Relaxed crystal structures

Cu2GeO4 (I41/a), relaxed in r2SCAN+U:
{"group": "I4_1/a", "origin": 2, "cell": {"a": 9.711, "c": 3.471}, "sites": [["Cu", "8c", 0, 0, 0], ["Ge", "4b", 0, 0.25, 0.625], ["O", "16f", 0.0969, 0.1255, 0.3698]]}

Cu3O4 (P21), relaxed in r2SCAN+U:
{"group": "P2_1", "cell": {"a": 3.413, "b": 9.934, "c": 4.559, "beta": 95.17}, "sites": [["Cu", "2a", 0.1852, 0, 0.2819], ["Cu", "2a", 0.2042, 0.7554, 0.7203], ["Cu", "2a", 0.3008, 0.2438, 0.778], ["O", "2a", 0.0198, 0.6299, 0.4501], ["O", "2a", 0.1151, 0.3705, 0.5092], ["O", "2a", 0.3869, 0.8676, 0.0206], ["O", "2a", 0.4886, 0.1296, 0.0761]]}

Cu3O4 (P21), relaxed in r2SCAN+U:
{"group": "P2_1", "cell": {"a": 3.363, "b": 8.43, "c": 5.178, "beta": 106.3}, "sites": [["Cu", "2a", 0.0139, 0.9983, 0.7574], ["Cu", "2a", 0.3178, 0.1462, 0.3073], ["Cu", "2a", 0.7159, 0.8611, 0.2025], ["O", "2a", 0.055, 0.1891, 0.5859], ["O", "2a", 0.0482, 0.311, 0.0709], ["O", "2a", 0.4931, 0.0446, 0.0237], ["O", "2a", 0.5466, 0.9496, 0.4826]]}

CuO (Cccm), relaxed in r2SCANh:
{"group": "Cccm", "cell": {"a": 2.936, "b": 5.085, "c": 15.594}, "sites": [["Cu", "4d", 0, 0.5, 0], ["Cu", "8k", 0.25, 0.25, 0.1667], ["O", "4a", 0, 0, 0.25], ["O", "8i", 0, 0, 0.0834]]}
